Relaxed structures from a DFT study of a free-standing (0001) film of 4 cation layers cut from hexagonal (P-3m1) La2O3; indexed on a 3.9 × 3.9 × 6.1 Å cell, 2×2 cell, with 7 H2O taken up on each face per 53 Å² cell

They can include metastable forms, forms that only their symmetry keeps from distorting, and reference structures, such as a clean host or a free molecule. Many lattices were held, and may come from another functional. Learned potentials proposed many of the starting structures, and made any amorphous part.

A film (28 H, 16 La and 38 O atoms), relaxed in r2SCAN+rVV10:
82
Lattice="7.8549 0 0 3.9274 6.8025 0 0 0 32.1" pbc="T T F"
H 3.502 4.9 6.981
O 3.013 4.723 7.788
H 10.736 5.615 8.233
H 4.055 2.47 8.367
H 2.221 3.182 8.624
H 6.54 4.754 8.569
H 4.473 6.73 8.721
H 6.076 0.666 8.82
H 1.854 0.778 8.772
O 4.902 2.22 8.759
H 5.501 3.049 8.794
O 5.455 6.646 8.764
H 4.001 0.037 9.161
O 6.771 0.112 9.212
O 6.585 4.039 9.213
O 2.124 2.451 9.254
H 3.872 4.548 9.612
O 7.89 6.738 10.115
La 7.817 2.28 10.413
O 3.896 4.556 10.582
La 3.701 2.135 11.254
La 6.092 5.561 11.251
La 9.797 5.915 11.391
O 1.535 1.045 11.677
O 5.989 1.546 11.727
O 8.136 4.207 11.706
H 0.336 0.298 12.526
H 5.948 2.995 12.533
H 9.403 3.523 12.527
O 2.4 3.457 13.035
O 5.623 3.782 13.043
O 7.841 6.796 13.045
O 3.763 6.434 13.07
La 2.035 1.135 14.413
La 5.833 1.088 14.427
La 7.796 4.619 14.42
La 3.919 4.542 14.685
O 7.845 2.28 14.938
O 3.952 2.247 15.196
O 5.888 5.725 15.202
O 9.762 5.665 15.178
O 5.871 1.1 16.911
O 1.997 1.162 16.9
O 7.81 4.579 16.924
O 3.915 4.544 17.165
La 7.847 2.277 17.418
La 3.947 2.202 17.692
La 9.733 5.69 17.672
La 5.92 5.757 17.687
O 9.404 3.357 19.033
O 3.9 0.005 19.058
O 8.038 0.422 19.062
O 6.144 3.05 19.068
H 2.377 3.257 19.577
H 5.775 3.819 19.578
H 11.445 6.547 19.569
O 3.624 2.591 20.424
O 5.734 5.258 20.401
O 10.211 5.787 20.375
La 8.044 4.674 20.713
La 5.651 1.26 20.847
La 1.957 0.902 20.854
O 7.844 2.303 21.522
La 3.906 4.571 21.691
O 7.804 6.738 21.988
H 7.824 2.32 22.492
O 5.136 2.784 22.849
O 9.361 4.393 22.891
O 4.814 6.516 22.892
H 7.914 6.755 22.941
H 7.342 0.158 23.31
O 6.324 0.262 23.343
O 2.58 1.997 23.338
H 3.552 2.182 23.331
H 9.492 5.272 23.284
H 2.161 2.89 23.382
H 1.483 0.109 23.535
H 5.817 3.065 23.478
H 6.117 1.122 23.733
H 8.255 3.708 23.871
O 7.551 3.144 24.315
H 7.952 2.805 25.119

A film (28 H, 16 La and 38 O atoms), relaxed in r2SCAN+rVV10:
82
Lattice="7.8549 0 0 3.9274 6.8025 0 0 0 32.1" pbc="T T F"
H 1.275 1.273 7.023
O 4.292 4.592 7.821
O 1.112 1.26 7.969
H 5.233 4.733 8.103
H 3.814 5.402 8.105
H 0.413 0.563 8.173
H 4.932 2.758 8.488
H 6.314 0.394 8.655
H 2.278 3.794 8.673
H 7.367 5.138 8.882
O 5.228 2.099 9.129
O 6.614 4.583 9.125
O 11.004 6.774 9.08
H 4.418 0.509 9.311
O 9.581 3.876 9.458
H 1.994 1.099 9.738
H 4.245 4.388 9.674
La 7.608 2.509 9.985
O 8.091 6.717 10.048
O 1.766 1.171 10.684
O 4.233 4.462 10.651
La 9.967 5.628 11.058
La 4.046 2.101 11.31
La 6.213 5.667 11.324
O 6.31 1.359 11.782
O 8.047 4.22 11.785
H 7.671 0.452 12.447
H 9.39 3.429 12.444
H 6.229 3.007 12.566
O 2.399 3.303 12.926
O 4.193 6.51 12.924
O 3.741 0.179 13.025
O 5.629 3.602 13.071
La 5.807 1.116 14.376
La 7.81 4.603 14.37
La 2.009 1.133 14.453
La 3.938 4.543 14.595
O 7.814 2.297 14.943
O 9.79 5.67 15.041
O 3.958 2.281 15.207
O 5.901 5.68 15.188
O 1.991 1.149 16.883
O 5.866 1.084 16.879
O 7.848 4.586 16.891
O 3.911 4.556 17.097
La 7.837 2.279 17.399
La 9.752 5.69 17.634
La 3.947 2.213 17.656
La 5.927 5.735 17.653
O 3.901 0.002 19.041
O 8.042 0.41 19.027
O 6.13 3.065 19.019
O 9.416 3.352 19
H 11.445 6.543 19.541
H 2.383 3.253 19.553
H 5.774 3.826 19.554
O 10.216 5.784 20.341
O 3.625 2.593 20.404
O 5.736 5.247 20.379
La 8.053 4.678 20.678
La 1.96 0.897 20.817
La 5.645 1.259 20.814
O 7.841 2.302 21.478
La 3.908 4.571 21.673
O 7.806 6.736 21.961
H 7.821 2.319 22.448
O 5.133 2.776 22.825
O 9.363 4.393 22.86
O 4.817 6.522 22.863
H 7.904 6.753 22.915
H 7.343 0.162 23.277
O 6.325 0.259 23.307
O 2.578 1.992 23.311
H 3.55 2.177 23.303
H 9.492 5.273 23.251
H 2.16 2.885 23.355
H 5.819 3.059 23.449
H 1.484 0.128 23.501
H 6.108 1.118 23.691
H 8.256 3.708 23.83
O 7.549 3.142 24.269
H 7.943 2.805 25.077

A film (28 H, 16 La and 38 O atoms), relaxed in r2SCAN+rVV10:
82
Lattice="7.8549 0 0 3.9274 6.8025 0 0 0 32.1" pbc="T T F"
H 7.955 4.032 7.003
O 7.55 3.683 7.8
H 8.253 3.116 8.243
H 6.092 5.697 8.369
H 5.821 3.76 8.607
H 9.334 6.665 8.563
H 10.009 3.931 8.709
H 3.545 4.639 8.748
O 10.428 4.824 8.741
O 6.316 6.559 8.745
H 1.624 1.548 8.821
H 7.332 6.645 8.779
H 7.886 0.079 9.137
O 4.815 0.28 9.199
O 1.502 2.427 9.214
O 5.13 4.038 9.228
H 7.818 4.498 9.637
O 7.796 0.088 10.093
La 3.909 2.237 10.373
O 7.836 4.513 10.608
La 5.621 5.55 11.245
La 9.821 5.919 11.244
La 8.054 2.13 11.403
O 3.617 4.211 11.641
O 2.37 1.024 11.712
O 5.732 1.567 11.688
H 3.575 0.285 12.498
H 5.76 2.999 12.507
H 2.406 3.575 12.501
O 6.113 3.766 13.033
O 11.754 6.787 12.997
O 9.443 3.466 13.066
O 8.024 6.444 13.057
La 1.943 1.119 14.419
La 5.898 1.068 14.41
La 3.941 4.588 14.458
La 7.843 4.562 14.611
O 3.935 2.287 14.993
O 7.835 2.226 15.092
O 5.838 5.706 15.202
O 9.867 5.658 15.206
O 5.838 1.104 16.898
O 2.012 1.152 16.895
O 7.835 4.584 17.009
O 3.935 4.523 17.108
La 7.843 2.249 17.49
La 3.942 2.222 17.643
La 5.898 5.742 17.691
La 9.798 5.691 17.682
O 8.024 0.367 19.044
O 9.443 3.344 19.035
O 3.9 0.023 19.103
O 6.114 3.045 19.067
H 2.406 3.236 19.6
H 5.761 3.812 19.594
H 11.43 6.526 19.603
O 5.732 5.244 20.412
O 10.225 5.786 20.388
O 3.618 2.6 20.46
La 8.054 4.681 20.698
La 1.967 0.891 20.856
La 5.622 1.26 20.856
O 7.838 2.298 21.493
La 3.91 4.574 21.727
O 7.797 6.723 22.008
H 7.819 2.312 22.463
O 5.13 2.773 22.872
O 9.357 4.383 22.886
O 4.818 6.529 22.902
H 7.888 6.731 22.963
H 7.336 0.165 23.32
H 9.48 5.263 23.279
O 6.319 0.252 23.352
O 2.574 1.987 23.358
H 3.546 2.172 23.352
H 2.155 2.879 23.39
H 1.481 0.145 23.537
H 5.821 3.05 23.493
H 6.096 1.113 23.732
H 8.254 3.693 23.857
O 7.552 3.125 24.3
H 7.958 2.776 25.097
